Relaxed structures from a DFT study of these cases:
- the reaction NH2* + PhSH → SPh* + NH3 (PhSH = benzenethiol) on amorphous Si3N4 with 4.3 NH2 and 4.3 NH per nm²
- the reaction PhSH → SPh* + H* (by S-H scission, opening one of the surface's Si-N bonds; PhSH = benzenethiol) on amorphous Si3N4 with 4.3 NH2 and 4.3 NH per nm²
- benzenethiol adsorbed on amorphous Si3N4 with 4.3 NH2 and 4.3 NH per nm²

They can include metastable forms and reference structures, such as a clean host or a free molecule. Learned potentials proposed many of the starting structures, and made any amorphous part.

A slab (C6H34N46SSi31), relaxed in r2SCAN+rVV10 with the first 39 atoms held:
118
Lattice="10.7284 0 0 0.5929 10.8538 0 0 0 30" pbc="T T F"
H 2.188 4.547 6
H 5.754 2.33 6.18
H 10.494 4.26 6.169
H 3.997 7.335 6.398
H 6.981 8.052 6.418
H 3.483 2.948 6.589
H 6.258 10.457 6.727
H 5.228 4.858 6.786
Si 1.007 4.578 6.898
H 1.956 8.568 7.009
H 10.335 1.802 7.178
N 3.734 6.919 7.282
Si 5.192 1.868 7.478
N 3.711 2.662 7.536
N 8.811 6.255 7.483
H 2.967 10.382 7.474
N 5.474 0.144 7.553
H 8.732 0.884 7.606
H 11.187 8.916 7.608
N 0.959 6.191 7.706
Si 7.428 7.49 7.714
N 8.138 0.096 7.828
Si 4.791 5.75 7.882
Si 2.231 7.385 7.867
N 10.335 8.554 8.019
N 1.193 3.546 8.276
Si 10.277 6.88 8.401
N 3.258 10.443 8.433
Si 10.619 2.415 8.501
N 6.178 6.616 8.522
Si 6.696 0.455 8.708
N 6.376 2.136 8.84
Si 2.89 3.427 8.774
Si 9.291 9.658 8.783
Si 8.696 4.95 8.914
N 7.897 8.588 8.904
N 9.094 3.269 8.985
N 3.942 4.813 9.137
N 2.371 7.853 9.543
Si 2.254 0.796 9.613
N 0.535 1.141 9.564
Si 3.472 9.263 9.638
Si 7.497 3.03 9.846
N 9.79 5.976 9.786
N 7.279 4.749 9.903
N 3.072 2.261 9.996
N 4.974 8.639 9.987
Si 6.624 8.93 10.007
Si 6.407 6.202 10.217
N 7.099 10.531 10.339
N 9.65 10.522 10.304
Si 3.924 5.075 10.828
N 3.398 10.563 10.811
Si 10.529 0.263 10.904
Si 1.997 7.066 11.113
N 6.946 7.637 11.143
N 4.999 6.274 11.234
N 2.307 5.334 11.295
Si 10.041 5.751 11.441
N 7.788 2.458 11.464
Si 8.431 10.304 11.486
Si 3.646 2.438 11.622
N 4.642 3.771 11.6
Si 4.774 7.948 11.622
N 0.958 9.665 11.607
N 10.509 4.112 11.788
N 0.407 7.034 11.763
N 3.075 8.011 12.141
N 4.72 1.243 12.229
N 10.476 1.345 12.282
Si 9.438 2.763 12.271
N 8.967 8.822 12.309
Si 4.325 10.7 12.282
Si 1.428 4.237 12.374
Si 10.639 8.552 12.411
Si 6.432 1.741 12.532
H 5.097 3.983 12.486
N 8.75 6.041 12.533
N 2.212 2.698 12.58
Si 7.902 7.501 12.56
N 5.222 9.277 12.694
Si 2.13 9.348 12.843
H 6.186 9.578 12.823
N 7.258 0.271 12.858
H 8.445 5.254 13.094
Si 1.277 1.401 13.278
N 2.904 10.813 13.326
H 7.67 0.06 13.761
N 6.224 2.848 13.812
N 9.055 3.237 13.905
N 0.845 8.787 13.871
N 1.3 4.833 14.006
H 7.035 3.351 14.146
H 0.95 5.781 14.081
N 7.064 7.525 14.067
H 6.141 7.928 14.152
H 9.838 3.75 14.302
H 8.82 2.481 14.539
H 2.158 4.764 14.54
H 5.581 2.598 14.551
H 7.153 6.703 14.645
H 0.942 8.127 14.628
N 0.98 1.761 14.923
H 0.741 2.712 15.164
H 5.871 9.946 15.24
H 8.095 9.174 15.332
H 0.444 1.094 15.461
H 3.379 0.602 15.637
C 6.015 10.84 15.834
S 8.704 10.153 16.049
C 4.347 0.837 16.063
C 6.683 0.295 16.348
C 4.517 1.998 16.81
H 3.673 2.654 16.983
C 6.853 1.461 17.099
C 5.772 2.303 17.328
H 7.828 1.704 17.506
H 5.916 3.203 17.916

A slab (C6H34N46SSi31), relaxed in r2SCAN+rVV10 with the first 39 atoms held:
118
Lattice="10.7284 0 0 0.5929 10.8538 0 0 0 30" pbc="T T F"
H 2.188 4.547 6
H 5.754 2.33 6.18
H 10.494 4.26 6.169
H 3.997 7.335 6.398
H 6.981 8.052 6.418
H 3.483 2.948 6.589
H 6.258 10.457 6.727
H 5.228 4.858 6.786
Si 1.007 4.578 6.898
H 1.956 8.568 7.009
H 10.335 1.802 7.178
N 3.734 6.919 7.282
Si 5.192 1.868 7.478
N 3.711 2.662 7.536
N 8.811 6.255 7.483
H 2.967 10.382 7.474
N 5.474 0.144 7.553
H 8.732 0.884 7.606
H 11.187 8.916 7.608
N 0.959 6.191 7.706
Si 7.428 7.49 7.714
N 8.138 0.096 7.828
Si 4.791 5.75 7.882
Si 2.231 7.385 7.867
N 10.335 8.554 8.019
N 1.193 3.546 8.276
Si 10.277 6.88 8.401
N 3.258 10.443 8.433
Si 10.619 2.415 8.501
N 6.178 6.616 8.522
Si 6.696 0.455 8.708
N 6.376 2.136 8.84
Si 2.89 3.427 8.774
Si 9.291 9.658 8.783
Si 8.696 4.95 8.914
N 7.897 8.588 8.904
N 9.094 3.269 8.985
N 3.942 4.813 9.137
N 2.371 7.853 9.543
Si 2.263 0.795 9.617
N 0.541 1.137 9.56
Si 3.487 9.261 9.63
Si 7.496 3.029 9.835
N 9.799 5.966 9.785
N 7.276 4.742 9.896
N 3.073 2.265 10.003
N 4.98 8.627 10.001
Si 6.639 8.918 10.041
Si 6.423 6.202 10.217
N 7.104 10.531 10.343
N 9.648 10.52 10.312
Si 3.922 5.095 10.823
N 3.426 10.559 10.809
Si 10.528 0.264 10.894
Si 1.966 7.073 11.102
N 7.03 7.592 11.107
N 5.009 6.286 11.24
N 2.297 5.346 11.276
N 7.791 2.452 11.449
Si 10.03 5.749 11.444
Si 8.428 10.335 11.507
Si 3.657 2.451 11.627
N 4.633 3.795 11.603
Si 4.706 7.943 11.621
N 0.969 9.68 11.611
N 10.515 4.105 11.795
N 0.384 7.05 11.761
N 3.036 7.992 12.145
N 4.74 1.269 12.244
N 10.484 1.357 12.264
Si 9.426 2.767 12.262
Si 4.379 10.706 12.266
Si 1.44 4.249 12.352
Si 10.641 8.575 12.422
N 8.968 8.86 12.36
Si 6.454 1.773 12.54
H 5.085 4.023 12.485
N 8.74 6.034 12.528
N 2.223 2.71 12.593
Si 7.919 7.516 12.553
N 5.255 9.277 12.596
Si 2.147 9.368 12.842
N 7.384 0.382 12.893
Si 1.265 1.398 13.227
H 8.555 5.309 13.213
N 2.941 10.839 13.317
H 5.797 9.135 13.443
H 7.861 10.671 13.722
N 6.217 2.876 13.81
N 9.01 3.216 13.889
N 1.462 4.997 13.938
N 0.862 8.811 13.876
H 0.944 5.868 13.978
N 7.052 7.679 14.038
H 6.916 3.53 14.122
H 6.303 7.022 14.246
H 8.508 2.503 14.407
H 5.44 2.777 14.445
H 9.855 3.415 14.415
H 3.038 5.617 14.522
H 0.976 8.158 14.637
H 1.138 4.383 14.68
N 0.765 1.829 14.831
H 7.642 7.771 14.855
H 10.676 1.316 15.14
H 3.035 3.436 15.242
S 4.159 6.137 15.18
H 1.491 1.682 15.523
C 3.851 3.491 15.951
C 4.559 4.69 16.098
H 3.69 1.431 16.521
C 4.231 2.361 16.666
C 5.649 4.728 16.972
H 6.204 5.651 17.094
C 5.318 2.403 17.533
C 6.022 3.593 17.679
H 5.615 1.518 18.083
H 6.873 3.642 18.348

A slab (C6H34N46SSi31), relaxed in r2SCAN+rVV10 with the first 39 atoms held:
118
Lattice="10.7284 0 0 0.5929 10.8538 0 0 0 30" pbc="T T F"
H 2.188 4.547 6
H 5.754 2.33 6.18
H 10.494 4.26 6.169
H 3.997 7.335 6.398
H 6.981 8.052 6.418
H 3.483 2.948 6.589
H 6.258 10.457 6.727
H 5.228 4.858 6.786
Si 1.007 4.578 6.898
H 1.956 8.568 7.009
H 10.335 1.802 7.178
N 3.734 6.919 7.282
Si 5.192 1.868 7.478
N 3.711 2.662 7.536
N 8.811 6.255 7.483
H 2.967 10.382 7.474
N 5.474 0.144 7.553
H 8.732 0.884 7.606
H 11.187 8.916 7.608
N 0.959 6.191 7.706
Si 7.428 7.49 7.714
N 8.138 0.096 7.828
Si 4.791 5.75 7.882
Si 2.231 7.385 7.867
N 10.335 8.554 8.019
N 1.193 3.546 8.276
Si 10.277 6.88 8.401
N 3.258 10.443 8.433
Si 10.619 2.415 8.501
N 6.178 6.616 8.522
Si 6.696 0.455 8.708
N 6.376 2.136 8.84
Si 2.89 3.427 8.774
Si 9.291 9.658 8.783
Si 8.696 4.95 8.914
N 7.897 8.588 8.904
N 9.094 3.269 8.985
N 3.942 4.813 9.137
N 2.371 7.853 9.543
Si 2.26 0.795 9.617
N 0.538 1.138 9.561
Si 3.486 9.26 9.628
Si 7.496 3.03 9.839
N 9.805 5.959 9.787
N 7.274 4.741 9.89
N 3.074 2.264 10.002
N 4.979 8.628 10.002
Si 6.638 8.915 10.04
Si 6.426 6.201 10.217
N 7.1 10.529 10.342
N 9.642 10.522 10.315
Si 3.921 5.101 10.821
N 3.421 10.557 10.808
Si 10.521 0.27 10.896
Si 1.961 7.074 11.101
N 7.038 7.588 11.099
N 5.011 6.287 11.245
N 2.297 5.351 11.27
N 7.786 2.462 11.46
Si 10.033 5.745 11.45
Si 8.421 10.33 11.508
Si 3.659 2.452 11.623
N 4.637 3.798 11.604
Si 4.702 7.946 11.619
N 0.959 9.68 11.6
N 10.531 4.115 11.834
N 11.109 7.054 11.766
N 3.03 7.996 12.143
N 4.741 1.266 12.231
N 10.484 1.361 12.269
Si 9.428 2.775 12.281
Si 4.378 10.707 12.259
Si 1.464 4.265 12.381
Si 10.631 8.579 12.422
N 8.955 8.858 12.373
Si 6.452 1.765 12.541
H 5.072 4.048 12.485
N 8.72 6.017 12.508
N 2.233 2.711 12.593
Si 7.912 7.503 12.553
N 5.26 9.281 12.589
Si 2.14 9.379 12.825
N 7.386 0.381 12.89
Si 1.269 1.41 13.225
H 8.589 5.32 13.235
N 2.937 10.843 13.308
H 5.717 9.103 13.478
H 7.864 10.678 13.724
N 6.201 2.79 13.878
N 8.993 3.218 13.902
N 0.855 8.835 13.87
N 1.587 5.013 13.955
H 1.146 5.924 14.016
N 7.024 7.621 14.028
H 6.811 3.54 14.157
H 6.412 6.854 14.285
H 8.464 2.516 14.407
H 5.327 2.77 14.374
H 9.837 3.393 14.44
H 1.256 4.426 14.714
H 3.415 5.285 14.727
H 0.938 8.21 14.658
N 0.785 1.86 14.827
H 3.15 7.638 14.811
H 7.536 7.921 14.847
H 10.749 1.305 15.192
H 1.547 1.816 15.495
S 4.572 5.197 15.472
C 3.786 7.84 15.664
H 3.268 9.91 15.774
C 4.568 6.809 16.183
C 3.868 9.117 16.206
C 5.434 7.068 17.248
C 4.738 9.379 17.258
H 6.04 6.267 17.657
H 4.809 10.377 17.672
C 5.519 8.35 17.773
H 6.198 8.542 18.596

A slab (C6H34N46SSi31), relaxed in r2SCAN+rVV10 with the first 39 atoms held:
118
Lattice="10.7284 0 0 0.5929 10.8538 0 0 0 30" pbc="T T F"
H 2.188 4.547 6
H 5.754 2.33 6.18
H 10.494 4.26 6.169
H 3.997 7.335 6.398
H 6.981 8.052 6.418
H 3.483 2.948 6.589
H 6.258 10.457 6.727
H 5.228 4.858 6.786
Si 1.007 4.578 6.898
H 1.956 8.568 7.009
H 10.335 1.802 7.178
N 3.734 6.919 7.282
Si 5.192 1.868 7.478
N 3.711 2.662 7.536
N 8.811 6.255 7.483
H 2.967 10.382 7.474
N 5.474 0.144 7.553
H 8.732 0.884 7.606
H 11.187 8.916 7.608
N 0.959 6.191 7.706
Si 7.428 7.49 7.714
N 8.138 0.096 7.828
Si 4.791 5.75 7.882
Si 2.231 7.385 7.867
N 10.335 8.554 8.019
N 1.193 3.546 8.276
Si 10.277 6.88 8.401
N 3.258 10.443 8.433
Si 10.619 2.415 8.501
N 6.178 6.616 8.522
Si 6.696 0.455 8.708
N 6.376 2.136 8.84
Si 2.89 3.427 8.774
Si 9.291 9.658 8.783
Si 8.696 4.95 8.914
N 7.897 8.588 8.904
N 9.094 3.269 8.985
N 3.942 4.813 9.137
N 2.371 7.853 9.543
Si 2.261 0.795 9.617
N 0.539 1.139 9.562
Si 3.486 9.26 9.628
Si 7.495 3.03 9.839
N 9.804 5.96 9.787
N 7.274 4.741 9.891
N 3.075 2.264 10.001
N 4.979 8.627 10.002
Si 6.638 8.915 10.04
Si 6.425 6.202 10.217
N 7.1 10.529 10.341
N 9.642 10.523 10.314
Si 3.922 5.1 10.821
N 3.422 10.557 10.807
Si 10.522 0.27 10.896
Si 1.961 7.073 11.1
N 7.036 7.589 11.1
N 5.011 6.287 11.245
N 2.296 5.35 11.269
N 7.786 2.462 11.46
Si 10.033 5.745 11.45
Si 8.422 10.329 11.507
Si 3.66 2.451 11.623
N 4.638 3.798 11.604
Si 4.702 7.946 11.62
N 0.961 9.679 11.599
N 10.53 4.115 11.834
N 11.109 7.053 11.766
N 3.03 7.995 12.143
N 4.741 1.266 12.231
N 10.484 1.36 12.27
Si 9.427 2.775 12.282
Si 4.377 10.706 12.26
Si 1.464 4.265 12.379
Si 10.631 8.579 12.419
N 8.956 8.858 12.369
Si 6.452 1.763 12.541
H 5.073 4.049 12.485
N 8.721 6.018 12.51
N 2.233 2.712 12.591
Si 7.913 7.505 12.553
N 5.258 9.28 12.59
Si 2.14 9.378 12.826
N 7.386 0.379 12.889
Si 1.27 1.411 13.225
H 8.587 5.321 13.235
N 2.936 10.843 13.308
H 5.728 9.106 13.473
H 7.868 10.676 13.724
N 6.2 2.786 13.879
N 8.994 3.216 13.903
N 0.852 8.836 13.869
N 1.587 5.014 13.953
H 1.148 5.926 14.013
N 7.029 7.633 14.029
H 6.807 3.536 14.163
H 6.408 6.873 14.287
H 8.462 2.516 14.407
H 5.329 2.755 14.381
H 9.838 3.388 14.442
H 1.259 4.429 14.714
H 3.429 5.276 14.685
H 0.929 8.212 14.658
N 0.793 1.868 14.828
H 3.063 7.6 14.826
H 7.55 7.927 14.844
H 10.767 1.309 15.208
S 4.599 5.214 15.41
H 1.563 1.842 15.486
C 3.696 7.812 15.679
H 3.077 9.85 15.852
C 4.532 6.806 16.162
C 3.719 9.075 16.255
C 5.397 7.079 17.225
C 4.585 9.351 17.308
H 6.045 6.299 17.606
C 5.422 8.349 17.787
H 4.608 10.338 17.752
H 6.099 8.553 18.608

A slab (C6H34N46SSi31), relaxed in r2SCAN+rVV10 with the first 39 atoms held:
118
Lattice="10.7284 0 0 0.5929 10.8538 0 0 0 30" pbc="T T F"
H 2.188 4.547 6
H 5.754 2.33 6.18
H 10.494 4.26 6.169
H 3.997 7.335 6.398
H 6.981 8.052 6.418
H 3.483 2.948 6.589
H 6.258 10.457 6.727
H 5.228 4.858 6.786
Si 1.007 4.578 6.898
H 1.956 8.568 7.009
H 10.335 1.802 7.178
N 3.734 6.919 7.282
Si 5.192 1.868 7.478
N 3.711 2.662 7.536
N 8.811 6.255 7.483
H 2.967 10.382 7.474
N 5.474 0.144 7.553
H 8.732 0.884 7.606
H 11.187 8.916 7.608
N 0.959 6.191 7.706
Si 7.428 7.49 7.714
N 8.138 0.096 7.828
Si 4.791 5.75 7.882
Si 2.231 7.385 7.867
N 10.335 8.554 8.019
N 1.193 3.546 8.276
Si 10.277 6.88 8.401
N 3.258 10.443 8.433
Si 10.619 2.415 8.501
N 6.178 6.616 8.522
Si 6.696 0.455 8.708
N 6.376 2.136 8.84
Si 2.89 3.427 8.774
Si 9.291 9.658 8.783
Si 8.696 4.95 8.914
N 7.897 8.588 8.904
N 9.094 3.269 8.985
N 3.942 4.813 9.137
N 2.371 7.853 9.543
Si 2.253 0.796 9.614
N 0.532 1.138 9.563
Si 3.473 9.262 9.636
Si 7.495 3.032 9.844
N 9.791 5.976 9.788
N 7.276 4.749 9.897
N 3.06 2.266 10.005
N 4.975 8.637 9.989
Si 6.624 8.927 10.008
Si 6.409 6.201 10.218
N 7.097 10.531 10.339
N 9.647 10.519 10.302
Si 3.919 5.078 10.826
N 3.4 10.561 10.809
Si 10.522 0.263 10.899
Si 1.999 7.065 11.111
N 6.95 7.636 11.143
N 5 6.273 11.234
N 2.301 5.334 11.279
Si 10.048 5.749 11.443
N 7.782 2.467 11.464
Si 8.428 10.302 11.485
Si 3.635 2.439 11.634
N 4.627 3.775 11.611
Si 4.774 7.947 11.623
N 0.96 9.674 11.612
N 10.523 4.112 11.793
N 0.411 7.038 11.763
N 3.076 8.013 12.141
N 4.721 1.245 12.226
N 10.455 1.348 12.274
Si 9.429 2.784 12.273
N 8.969 8.824 12.311
Si 4.332 10.699 12.275
Si 1.439 4.252 12.397
Si 10.642 8.554 12.41
Si 6.43 1.747 12.524
H 5.081 3.993 12.495
N 8.744 6.032 12.519
N 2.208 2.692 12.614
Si 7.908 7.495 12.559
N 5.226 9.276 12.694
Si 2.136 9.353 12.845
H 6.191 9.575 12.823
N 7.25 0.272 12.854
H 8.534 5.274 13.162
Si 1.239 1.389 13.252
N 2.916 10.824 13.322
H 7.695 0.091 13.747
N 6.22 2.844 13.813
N 9.041 3.259 13.902
N 0.849 8.793 13.872
N 1.366 4.923 13.987
H 1.243 5.926 14.038
H 7 3.404 14.126
N 7.083 7.527 14.074
H 6.157 7.923 14.154
H 9.894 3.593 14.35
H 8.683 2.515 14.492
H 5.582 2.595 14.556
H 2.096 4.633 14.621
H 7.165 6.696 14.641
H 0.938 8.136 14.633
N 0.712 1.737 14.851
H 10.704 1.121 15.175
H 6.051 9.859 15.247
H 8.29 9.212 15.296
H 1.448 1.746 15.545
H 3.491 0.384 15.677
C 6.154 10.757 15.842
S 8.871 10.207 16.01
C 4.444 0.691 16.094
C 6.81 0.279 16.338
C 4.561 1.858 16.841
H 3.691 2.472 17.042
C 6.928 1.452 17.087
C 5.807 2.232 17.336
H 7.896 1.751 17.475
H 5.911 3.138 17.922

A slab (C6H34N46SSi31), relaxed in r2SCAN+rVV10 with the first 39 atoms held:
118
Lattice="10.7284 0 0 0.5929 10.8538 0 0 0 30" pbc="T T F"
H 2.188 4.547 6
H 5.754 2.33 6.18
H 10.494 4.26 6.169
H 3.997 7.335 6.398
H 6.981 8.052 6.418
H 3.483 2.948 6.589
H 6.258 10.457 6.727
H 5.228 4.858 6.786
Si 1.007 4.578 6.898
H 1.956 8.568 7.009
H 10.335 1.802 7.178
N 3.734 6.919 7.282
Si 5.192 1.868 7.478
N 3.711 2.662 7.536
N 8.811 6.255 7.483
H 2.967 10.382 7.474
N 5.474 0.144 7.553
H 8.732 0.884 7.606
H 11.187 8.916 7.608
N 0.959 6.191 7.706
Si 7.428 7.49 7.714
N 8.138 0.096 7.828
Si 4.791 5.75 7.882
Si 2.231 7.385 7.867
N 10.335 8.554 8.019
N 1.193 3.546 8.276
Si 10.277 6.88 8.401
N 3.258 10.443 8.433
Si 10.619 2.415 8.501
N 6.178 6.616 8.522
Si 6.696 0.455 8.708
N 6.376 2.136 8.84
Si 2.89 3.427 8.774
Si 9.291 9.658 8.783
Si 8.696 4.95 8.914
N 7.897 8.588 8.904
N 9.094 3.269 8.985
N 3.942 4.813 9.137
N 2.371 7.853 9.543
Si 2.258 0.795 9.616
N 0.535 1.135 9.562
Si 3.483 9.262 9.629
Si 7.499 3.029 9.836
N 9.804 5.958 9.787
N 7.274 4.74 9.892
N 3.074 2.259 9.994
N 4.977 8.628 10.004
Si 6.638 8.914 10.037
Si 6.423 6.198 10.215
N 7.096 10.528 10.339
N 9.641 10.516 10.321
Si 3.916 5.099 10.825
N 3.419 10.558 10.809
Si 10.522 0.267 10.901
Si 1.959 7.069 11.1
N 7.045 7.586 11.092
N 5.011 6.287 11.248
N 2.288 5.348 11.265
N 7.796 2.459 11.454
Si 10.04 5.739 11.451
Si 8.414 10.345 11.509
Si 3.648 2.45 11.62
N 4.625 3.794 11.596
Si 4.691 7.944 11.615
N 0.959 9.68 11.613
N 10.529 4.11 11.832
N 11.104 7.059 11.755
N 3.028 7.993 12.145
N 4.737 1.27 12.234
N 10.479 1.349 12.276
Si 9.437 2.77 12.282
Si 4.376 10.708 12.26
Si 1.469 4.261 12.399
Si 10.629 8.575 12.421
N 8.947 8.87 12.397
Si 6.444 1.795 12.53
H 5.073 4.005 12.486
N 8.739 6.028 12.523
Si 7.912 7.503 12.543
N 2.218 2.691 12.576
N 5.266 9.276 12.586
Si 2.139 9.367 12.84
N 7.367 0.401 12.893
Si 1.269 1.4 13.236
H 8.565 5.314 13.222
N 2.944 10.826 13.321
H 5.718 9.112 13.478
H 7.688 10.652 13.657
N 6.187 2.929 13.785
N 9.014 3.178 13.921
N 0.85 8.814 13.879
N 1.611 4.976 13.956
N 7.004 7.586 14.032
H 1.285 5.923 14.077
H 6.299 6.864 14.144
H 6.981 3.431 14.159
H 8.621 2.392 14.433
H 9.859 3.441 14.419
H 5.5 2.7 14.488
H 0.955 8.148 14.63
H 1.373 4.394 14.748
N 0.803 1.841 14.841
H 7.607 7.544 14.847
H 9.33 10.079 14.855
H 10.748 1.311 15.213
H 6.751 9.692 15.405
H 1.571 1.751 15.496
H 4.581 10.822 15.716
C 6.71 10.657 15.9
C 4.893 0.429 16.098
S 9.479 10.504 16.125
C 7.296 0.408 16.344
C 4.828 1.639 16.784
C 7.229 1.625 17.024
H 3.873 2.121 16.954
C 5.997 2.226 17.254
H 8.142 2.101 17.363
H 5.956 3.169 17.787

A slab (H28N46Si31), relaxed in r2SCAN+rVV10 with the first 39 atoms held:
105
Lattice="10.7284 0 0 0.5929 10.8538 0 0 0 30" pbc="T T F"
H 2.188 4.547 6
H 5.754 2.33 6.18
H 10.494 4.26 6.169
H 3.997 7.335 6.398
H 6.981 8.052 6.418
H 3.483 2.948 6.589
H 6.258 10.457 6.727
H 5.228 4.858 6.786
Si 1.007 4.578 6.898
H 1.956 8.568 7.009
H 10.335 1.802 7.178
N 3.734 6.919 7.282
Si 5.192 1.868 7.478
N 3.711 2.662 7.536
N 8.811 6.255 7.483
H 2.967 10.382 7.474
N 5.474 0.144 7.553
H 8.732 0.884 7.606
H 11.187 8.916 7.608
N 0.959 6.191 7.706
Si 7.428 7.49 7.714
N 8.138 0.096 7.828
Si 4.791 5.75 7.882
Si 2.231 7.385 7.867
N 10.335 8.554 8.019
N 1.193 3.546 8.276
Si 10.277 6.88 8.401
N 3.258 10.443 8.433
Si 10.619 2.415 8.501
N 6.178 6.616 8.522
Si 6.696 0.455 8.708
N 6.376 2.136 8.84
Si 2.89 3.427 8.774
Si 9.291 9.658 8.783
Si 8.696 4.95 8.914
N 7.897 8.588 8.904
N 9.094 3.269 8.985
N 3.942 4.813 9.137
N 2.371 7.853 9.543
Si 2.256 0.797 9.613
N 0.537 1.143 9.565
Si 3.473 9.264 9.639
Si 7.495 3.03 9.847
N 9.79 5.978 9.785
N 7.28 4.749 9.907
N 3.078 2.261 9.995
N 4.974 8.64 9.989
Si 6.622 8.931 10.008
Si 6.404 6.203 10.217
N 7.103 10.532 10.34
N 9.654 10.522 10.304
Si 3.922 5.076 10.825
N 3.399 10.565 10.812
Si 10.532 0.265 10.906
Si 2.001 7.067 11.113
N 6.937 7.64 11.146
N 4.995 6.274 11.227
N 2.307 5.334 11.294
Si 10.042 5.753 11.439
N 7.783 2.45 11.466
Si 8.436 10.295 11.484
Si 3.647 2.439 11.622
N 4.646 3.773 11.602
Si 4.782 7.947 11.629
N 0.958 9.668 11.611
N 10.507 4.11 11.774
N 0.411 7.034 11.76
N 3.078 8.013 12.141
N 4.72 1.245 12.237
N 10.477 1.349 12.284
Si 9.439 2.765 12.268
N 8.968 8.816 12.308
Si 4.325 10.7 12.285
Si 1.423 4.236 12.366
Si 10.64 8.55 12.408
Si 6.434 1.734 12.534
H 5.093 4.01 12.481
N 8.761 6.048 12.537
N 2.21 2.699 12.571
Si 7.892 7.496 12.563
N 5.223 9.284 12.692
Si 2.132 9.347 12.844
H 6.186 9.576 12.831
N 7.27 0.269 12.86
H 8.413 5.257 13.067
Si 1.282 1.4 13.281
N 2.904 10.813 13.329
H 8.196 10.847 13.77
N 6.238 2.792 13.852
N 9.054 3.251 13.896
N 0.846 8.783 13.873
N 1.279 4.828 13.998
N 6.972 7.42 13.999
H 0.939 5.78 14.068
H 6.993 3.376 14.178
H 6.218 8.048 14.23
H 9.828 3.787 14.279
H 8.838 2.5 14.539
H 5.468 2.679 14.49
H 2.125 4.746 14.549
H 0.954 8.103 14.611
H 7.404 7.023 14.818
N 0.995 1.753 14.923
H 0.66 2.659 15.209
H 0.7 1.012 15.538

A slab (H28N46Si31), relaxed in r2SCAN+rVV10 with the first 39 atoms held:
105
Lattice="10.7284 0 0 0.5929 10.8538 0 0 0 30" pbc="T T F"
H 2.188 4.547 6
H 5.754 2.33 6.18
H 10.494 4.26 6.169
H 3.997 7.335 6.398
H 6.981 8.052 6.418
H 3.483 2.948 6.589
H 6.258 10.457 6.727
H 5.228 4.858 6.786
Si 1.007 4.578 6.898
H 1.956 8.568 7.009
H 10.335 1.802 7.178
N 3.734 6.919 7.282
Si 5.192 1.868 7.478
N 3.711 2.662 7.536
N 8.811 6.255 7.483
H 2.967 10.382 7.474
N 5.474 0.144 7.553
H 8.732 0.884 7.606
H 11.187 8.916 7.608
N 0.959 6.191 7.706
Si 7.428 7.49 7.714
N 8.138 0.096 7.828
Si 4.791 5.75 7.882
Si 2.231 7.385 7.867
N 10.335 8.554 8.019
N 1.193 3.546 8.276
Si 10.277 6.88 8.401
N 3.258 10.443 8.433
Si 10.619 2.415 8.501
N 6.178 6.616 8.522
Si 6.696 0.455 8.708
N 6.376 2.136 8.84
Si 2.89 3.427 8.774
Si 9.291 9.658 8.783
Si 8.696 4.95 8.914
N 7.897 8.588 8.904
N 9.094 3.269 8.985
N 3.942 4.813 9.137
N 2.371 7.853 9.543
Si 2.26 0.795 9.616
N 0.538 1.137 9.561
Si 3.485 9.261 9.628
Si 7.496 3.029 9.837
N 9.803 5.96 9.787
N 7.274 4.74 9.891
N 3.076 2.261 9.997
N 4.979 8.626 10
Si 6.639 8.916 10.04
Si 6.424 6.199 10.215
N 7.1 10.53 10.344
N 9.643 10.519 10.317
Si 3.917 5.1 10.822
N 3.425 10.559 10.807
Si 10.523 0.268 10.898
Si 1.961 7.07 11.101
N 7.041 7.587 11.095
N 5.012 6.285 11.249
N 2.29 5.348 11.266
Si 10.039 5.742 11.449
N 7.788 2.46 11.458
Si 8.422 10.339 11.511
Si 3.652 2.449 11.621
N 4.63 3.794 11.596
Si 4.697 7.945 11.615
N 0.963 9.683 11.612
N 10.53 4.113 11.83
N 11.107 7.057 11.76
N 3.031 7.994 12.142
N 4.74 1.269 12.238
N 10.479 1.355 12.27
Si 9.435 2.775 12.274
Si 4.378 10.706 12.26
Si 1.468 4.263 12.396
Si 10.634 8.578 12.424
N 8.955 8.864 12.379
Si 6.447 1.776 12.539
H 5.079 4.025 12.476
N 8.727 6.021 12.512
Si 7.919 7.506 12.541
N 2.223 2.695 12.581
N 5.264 9.277 12.584
Si 2.143 9.368 12.838
N 7.383 0.392 12.898
Si 1.269 1.398 13.224
H 8.587 5.322 13.233
N 2.945 10.831 13.316
H 5.751 9.114 13.459
H 7.839 10.671 13.718
N 6.193 2.861 13.836
N 9.004 3.201 13.908
N 0.858 8.816 13.877
N 1.61 4.979 13.955
N 7.031 7.627 14.033
H 1.282 5.928 14.067
H 6.914 3.472 14.187
H 6.402 6.862 14.248
H 8.566 2.439 14.416
H 5.368 2.792 14.407
H 9.851 3.434 14.419
H 0.964 8.148 14.626
H 1.359 4.404 14.747
N 0.783 1.823 14.833
H 7.618 7.792 14.841
H 10.735 1.266 15.169
H 1.541 1.717 15.497
